Relaxed surfaces of Ca2Ni4AlLiMg12O20 (C2/m)

Miller indices refer to the conventional cell with roughly a = 8.5 Å, b = 8.5 Å, c = 10.8 Å, beta = 101.3°. A slab's termination, or an adsorbate's site, needn't be the most stable one. Unless it was free, the lattice is the bulk crystal's, which may come from another functional.

A (001) slab (1 Al, 2 Ca, 1 Li, 12 Mg, 4 Ni and 20 O atoms), relaxed in r2SCAN+rVV10+U:
40
Lattice="6.012 0 0 -0.0092 6.012 0 0 0 23.4478" pbc="T T F"
Ca 4.509 1.501 7.337
O 0.065 3.071 7.547
O 2.932 5.942 7.547
O 2.943 3.064 7.586
O 0.054 5.949 7.586
Mg 1.503 1.5 7.672
Mg 1.499 4.507 7.657
Mg 4.505 4.507 7.671
O 1.503 1.5 9.678
Ni 0.008 3.014 9.668
Mg 2.979 3.029 9.696
O 1.499 4.506 9.718
O 4.505 4.506 9.678
Mg 0.019 5.984 9.696
Ni 2.989 5.999 9.669
O 4.509 1.5 9.768
O 3.137 0.126 11.724
O 5.89 0.122 11.724
Mg 1.503 1.5 11.724
Al 4.509 1.5 11.724
O 3.129 2.879 11.724
O 5.881 2.874 11.724
Li 1.499 4.506 11.724
Mg 4.505 4.506 11.724
O 4.509 1.5 13.68
O 1.499 4.506 13.73
O 1.503 1.5 13.77
Ni 0.009 3.014 13.779
Mg 2.979 3.028 13.752
O 4.505 4.506 13.77
Mg 0.019 5.984 13.752
Ni 2.989 5.999 13.779
Mg 1.503 1.5 15.776
Mg 1.499 4.506 15.791
Mg 4.505 4.506 15.776
O 0.065 3.071 15.901
O 2.943 3.064 15.862
O 0.054 5.949 15.862
O 2.932 5.942 15.901
Ca 4.51 1.5 16.111

A (40-1) slab (5 Al, 10 Ca, 5 Li, 60 Mg, 20 Ni and 100 O atoms), relaxed in r2SCAN+rVV10+U:
200
Lattice="8.4958 0 0 4.2479 21.0638 0 0 0 23.8412" pbc="T T F"
Ca 4.248 6.419 7.314
Ca 4.248 14.654 7.353
O 4.248 4.09 7.464
O 8.496 16.936 7.499
O 8.496 4.156 7.636
O 2.02 6.35 7.636
O 6.476 6.35 7.636
O 6.479 14.715 7.634
Mg 8.496 14.659 7.649
O 10.512 14.715 7.634
O 4.248 16.96 7.592
Mg 4.248 2.048 7.702
O 2.123 2.071 7.71
O 6.373 2.071 7.71
Mg 2.052 4.155 7.687
Mg 6.444 4.155 7.687
Mg 8.496 6.379 7.683
O 8.496 8.484 7.708
O 4.248 8.685 7.7
Li 8.498 10.529 7.672
O 4.248 12.383 7.71
O 8.496 12.565 7.693
Mg 6.371 16.917 7.68
Mg 10.621 16.917 7.68
O 6.389 19.001 7.709
Mg 8.496 19.024 7.705
O 10.603 19.001 7.709
O 4.248 21.061 7.659
Mg 2.066 0.003 7.816
O 4.248 0.007 7.839
Mg 6.43 0.003 7.817
Mg 8.496 2.036 7.781
Ni 2.06 8.51 7.768
Ni 6.436 8.51 7.768
O 2.35 10.531 7.78
O 6.146 10.531 7.78
Ni 6.435 12.551 7.766
Ni 10.556 12.551 7.766
Mg 4.248 19.026 7.777
Al 4.248 10.531 7.928
Ca 4.248 4.185 9.745
Mg 2.13 6.369 9.746
Mg 6.366 6.369 9.746
O 8.496 6.374 9.706
Mg 8.496 12.571 9.749
O 8.496 14.63 9.7
Mg 6.327 14.701 9.741
Mg 10.665 14.701 9.741
Li 0 0 9.806
O 2.298 0.004 9.848
Al 4.248 0.006 9.842
O 6.198 0.004 9.848
O 4.248 1.908 9.821
Ni 2.089 2.079 9.809
Ni 6.407 2.079 9.809
O 8.496 2.08 9.813
O 2.024 4.233 9.781
O 6.472 4.233 9.781
Mg 8.496 4.188 9.771
O 4.248 6.435 9.754
O 2.118 8.451 9.827
O 6.378 8.451 9.826
Mg 8.496 8.493 9.753
O 4.248 10.53 9.789
O 6.364 12.616 9.822
O 10.627 12.616 9.822
O 4.248 14.693 9.752
O 6.271 16.834 9.773
O 10.721 16.834 9.773
Mg 4.248 16.853 9.759
Ca 8.496 16.905 9.757
O 4.248 18.972 9.815
Ni 6.335 18.991 9.807
Ni 10.657 18.991 9.807
O 8.496 19.171 9.819
Mg 4.248 8.454 9.866
Mg 6.382 10.533 9.862
Mg 10.61 10.533 9.862
Mg 4.248 12.616 9.86
O 8.496 10.535 9.976
O 4.248 0.004 11.789
O 8.496 4.108 11.845
O 4.248 16.883 11.845
Mg 2.124 0.002 11.921
Mg 6.372 0.002 11.921
Mg 8.496 2.048 11.854
O 2.133 2.097 11.922
O 6.363 2.097 11.922
Mg 2.149 4.179 11.923
Mg 6.347 4.179 11.923
O 2.234 6.317 11.923
Mg 4.248 6.344 11.943
O 6.262 6.317 11.923
Ca 8.496 6.387 11.912
O 4.248 8.434 11.928
Ni 2.161 8.452 11.923
Ni 6.334 8.452 11.922
O 8.496 8.637 11.918
Li 4.248 10.534 11.921
O 6.538 10.534 11.92
Al 8.496 10.534 11.921
O 10.454 10.534 11.921
O 8.496 12.431 11.923
O 4.248 12.634 11.913
Ni 6.334 12.616 11.919
Ni 10.657 12.616 11.919
Mg 4.248 14.724 11.898
Ca 8.496 14.682 11.929
O 6.262 14.751 11.918
O 10.729 14.751 11.918
Mg 6.347 16.89 11.918
Mg 10.644 16.89 11.918
Mg 4.248 19.008 11.854
O 6.363 18.971 11.919
O 10.629 18.971 11.919
Mg 4.248 2.06 11.987
O 4.248 4.185 11.996
O 8.496 16.96 11.997
Mg 8.496 19.02 11.987
O 0 0.001 12.052
O 8.496 10.533 13.865
Al 0 -0.002 14
O 1.95 0.001 13.993
Li 4.248 0.005 14.035
O 6.546 0.001 13.993
O 8.496 1.897 14.022
Ni 2.161 2.077 14.034
O 4.248 2.096 14.027
Ni 6.335 2.077 14.034
O 2.132 8.452 14.019
Mg 4.248 8.452 13.981
O 6.364 8.452 14.019
Mg 6.382 10.535 13.979
Mg 10.609 10.535 13.979
Mg 4.248 12.614 13.975
O 6.378 12.618 14.015
O 10.613 12.618 14.015
Ni 6.407 18.99 14.032
O 8.496 18.989 14.028
Ni 10.585 18.99 14.032
O 4.248 19.16 14.02
O 2.225 4.234 14.068
Mg 4.248 4.215 14.082
O 6.271 4.234 14.068
Ca 8.496 4.163 14.085
Mg 2.169 6.367 14.1
O 4.248 6.376 14.09
Mg 6.327 6.367 14.1
O 8.496 6.439 14.142
Mg 8.496 8.498 14.092
O 4.248 10.538 14.052
Mg 8.496 12.575 14.088
O 4.248 14.633 14.088
Mg 6.366 14.7 14.096
O 8.496 14.694 14.136
Mg 10.626 14.7 14.096
O 6.472 16.835 14.06
O 10.519 16.835 14.06
Ca 4.248 16.884 14.096
Mg 8.496 16.88 14.071
Al 4.248 10.537 15.913
Mg 2.182 0.002 16.025
Mg 6.314 0.002 16.025
O 4.248 21.061 16.002
Mg 4.248 2.043 16.065
Mg 8.496 2.044 16.136
O 2.107 2.067 16.133
O 6.389 2.067 16.133
Ni 2.06 8.518 16.075
Ni 6.436 8.517 16.075
O 8.496 8.503 16.148
O 4.248 8.686 16.132
O 2.35 10.537 16.061
O 6.146 10.537 16.061
O 4.248 12.384 16.141
Ni 6.436 12.559 16.073
O 8.496 12.584 16.133
Ni 10.556 12.559 16.073
Mg 4.248 19.02 16.139
O 6.373 18.998 16.132
Mg 8.496 19.032 16.06
O 10.619 18.998 16.132
O 4.248 0.007 16.182
O 4.248 4.108 16.249
Mg 2.125 4.151 16.161
Mg 6.371 4.151 16.161
O 2.017 6.354 16.207
O 6.479 6.354 16.207
Mg 8.496 6.409 16.192
Li 8.494 10.539 16.169
O 6.476 14.718 16.206
Mg 8.496 14.689 16.158
O 10.516 14.718 16.206
Mg 6.444 16.913 16.154
O 8.496 16.913 16.205
Mg 10.548 16.913 16.154
O 8.496 4.132 16.342
O 4.248 16.978 16.377
Ca 4.248 6.414 16.488
Ca 4.248 14.649 16.528

A (010) slab (3 Al, 6 Ca, 3 Li, 36 Mg, 12 Ni and 60 O atoms), relaxed in r2SCAN+rVV10+U with the first 40 atoms held:
120
Lattice="8.5088 0 0 2.1235 10.5319 0 0 0 25.8035" pbc="T T F"
O 4.254 0 11.758
O 8.507 4.214 11.826
O 2.126 6.318 11.826
Mg 2.127 0 11.922
Mg 6.382 0 11.922
O 2.127 2.074 11.916
O 6.381 2.074 11.928
Ni 8.508 2.057 11.889
Mg 2.124 4.159 11.9
Mg 6.378 4.159 11.944
Mg 4.254 6.373 11.944
Mg 8.508 6.373 11.9
Ni 2.124 8.475 11.889
O 4.251 8.458 11.928
O 8.505 8.458 11.916
Ni 4.254 2.057 11.955
O 4.252 4.214 12.017
O 6.38 6.318 12.017
Ni 6.378 8.475 11.955
O 0 0 12.085
Al 0 0 14.046
O 1.971 0.003 14.046
Li 4.254 0 14.046
O 8.505 1.889 14.046
Mg 2.197 2.028 14.046
O 4.259 2.034 14.046
Mg 6.314 2.025 14.046
O 2.217 4.092 14.046
O 6.291 4.14 14.046
Ca 8.497 4.139 14.046
Mg 4.266 4.158 14.046
Ca 2.136 6.393 14.046
O 4.341 6.392 14.046
Mg 6.366 6.374 14.046
O 8.416 6.44 14.046
Mg 4.319 8.507 14.046
O 6.373 8.498 14.046
Mg 8.435 8.504 14.046
O 2.127 8.642 14.046
O 8.661 10.529 14.046
O 4.255 4.187 7.504
O 6.377 6.345 7.504
Mg 6.415 4.146 7.625
Mg 4.217 6.386 7.625
O 0 0 7.668
O 2.136 2.077 7.716
Ni 4.254 2.09 7.735
O 6.372 2.069 7.702
Mg 2.09 4.165 7.671
O 8.506 4.2 7.652
O 2.127 6.332 7.652
Mg 8.543 6.367 7.671
Ni 6.379 8.442 7.735
O 4.26 8.463 7.702
O 8.496 8.455 7.716
Mg 2.081 0.001 7.758
Ni 8.509 2.059 7.771
Ni 2.123 8.473 7.771
Mg 8.551 10.531 7.759
O 4.254 0 7.858
Li 0 0 9.773
Al 4.254 0 9.815
O 6.218 0.003 9.831
O 4.25 1.896 9.813
Mg 2.059 2.037 9.81
Mg 6.453 2.037 9.81
O 8.515 2.06 9.819
O 6.476 4.1 9.785
O 2.034 4.162 9.781
Ca 4.243 4.153 9.768
Mg 8.52 4.174 9.772
Mg 2.112 6.358 9.772
O 4.157 6.432 9.785
Ca 6.389 6.379 9.768
O 8.599 6.37 9.781
O 2.117 8.472 9.819
Mg 4.179 8.495 9.81
Mg 8.573 8.495 9.81
O 6.382 8.636 9.814
O 4.414 10.529 9.831
O 0 0 15.989
Mg 6.385 0.001 16.104
O 2.129 2.084 16.138
Ni 4.255 2.096 16.132
O 6.38 2.09 16.135
O 4.252 8.442 16.135
Ni 6.377 8.436 16.132
O 8.503 8.447 16.138
Mg 4.247 10.53 16.104
O 4.255 0 16.175
Ni 8.508 2.071 16.179
Mg 2.146 4.172 16.221
O 4.257 4.216 16.19
Mg 6.36 4.186 16.205
Mg 4.272 6.346 16.205
O 6.375 6.316 16.19
Mg 8.486 6.36 16.221
Ni 2.124 8.461 16.179
O 8.501 4.231 16.266
O 2.131 6.301 16.266
Al 4.255 0 18.029
Li 8.508 0 18.145
O 6.152 0.005 18.183
Mg 2.043 1.991 18.192
Mg 6.471 1.997 18.196
O 8.517 2.021 18.239
O 2.115 8.511 18.239
Mg 4.161 8.535 18.196
Mg 8.589 8.541 18.192
O 4.481 10.526 18.184
O 4.245 1.864 18.276
O 2.023 4.117 18.338
Mg 8.53 4.119 18.265
Mg 2.103 6.412 18.265
O 8.61 6.414 18.338
O 6.388 8.668 18.276
O 6.489 4.071 18.377
O 4.144 6.461 18.377
Ca 4.224 4.127 18.549
Ca 6.408 6.405 18.548

A (001) slab (2 Al, 4 Ca, 2 Li, 24 Mg, 8 Ni and 40 O atoms), relaxed in r2SCAN+rVV10+U with the first 48 atoms held:
80
Lattice="6.012 0 0 -0.0092 6.012 0 0 0 33.9797" pbc="T T F"
O 3.124 0.113 11.724
O 5.904 0.108 11.721
Mg 1.503 1.5 11.724
Al 4.509 1.5 11.724
O 3.115 2.893 11.727
O 5.894 2.887 11.724
Li 1.499 4.506 11.724
Mg 4.505 4.506 11.724
O 4.512 1.498 13.613
Mg 0.042 5.961 13.749
O 1.499 1.496 13.798
Ni 0.022 3.026 13.781
Mg 2.955 3.053 13.752
O 1.496 4.51 13.758
O 4.509 4.51 13.798
Ni 2.977 5.986 13.781
O 2.941 3.067 15.816
Mg 1.49 1.482 15.883
Ca 4.518 1.492 15.863
O 0.067 3.069 15.938
Mg 1.491 4.514 15.882
Mg 4.523 4.52 15.883
O 0.058 5.945 15.863
O 2.933 5.94 15.938
O 1.437 1.432 18.042
O 4.573 4.573 18.042
Mg 0.014 3.019 18.097
Ca 2.998 3.009 18.116
O 1.437 4.568 18.116
Mg 0.004 5.999 18.097
Mg 2.984 5.993 18.097
O 4.575 1.434 18.164
Mg 4.561 1.448 20.228
Ni 1.482 1.475 20.198
O 0.005 3.005 20.182
Ni 4.53 4.527 20.198
Mg 1.453 4.552 20.231
O -0.001 6.004 20.222
O 2.998 6.003 20.182
O 3.004 3.004 20.366
O 1.622 1.614 22.256
O 4.402 1.608 22.253
Mg 0.001 3.001 22.256
Al 3.007 3.001 22.256
O 1.612 4.393 22.259
O 4.392 4.388 22.256
Li -0.004 6.007 22.256
Mg 3.002 6.007 22.256
Ca 4.509 1.501 7.337
O 0.065 3.071 7.546
O 2.933 5.942 7.546
O 2.944 3.064 7.585
O 0.054 5.949 7.587
Mg 1.504 1.501 7.673
Mg 1.499 4.506 7.654
Mg 4.504 4.506 7.673
O 1.504 1.501 9.678
Ni 0.011 3.016 9.669
Mg 2.977 3.031 9.697
O 1.499 4.506 9.711
O 4.504 4.506 9.678
Mg 0.021 5.982 9.696
Ni 2.987 5.997 9.669
O 4.508 1.501 9.778
O 3.008 3 24.202
Ni 1.494 1.485 24.311
Mg 4.539 1.47 24.283
O 0 3 24.301
Mg 1.474 4.531 24.284
Ni 4.52 4.516 24.311
O -0.004 6.007 24.268
O 3.003 6.007 24.301
Mg 0 3 26.307
Mg -0.004 6.007 26.326
Mg 3.002 6.007 26.307
O 1.439 1.431 26.433
O 4.573 1.437 26.394
O 1.441 4.564 26.393
O 4.574 4.571 26.433
Ca 3.007 3 26.643
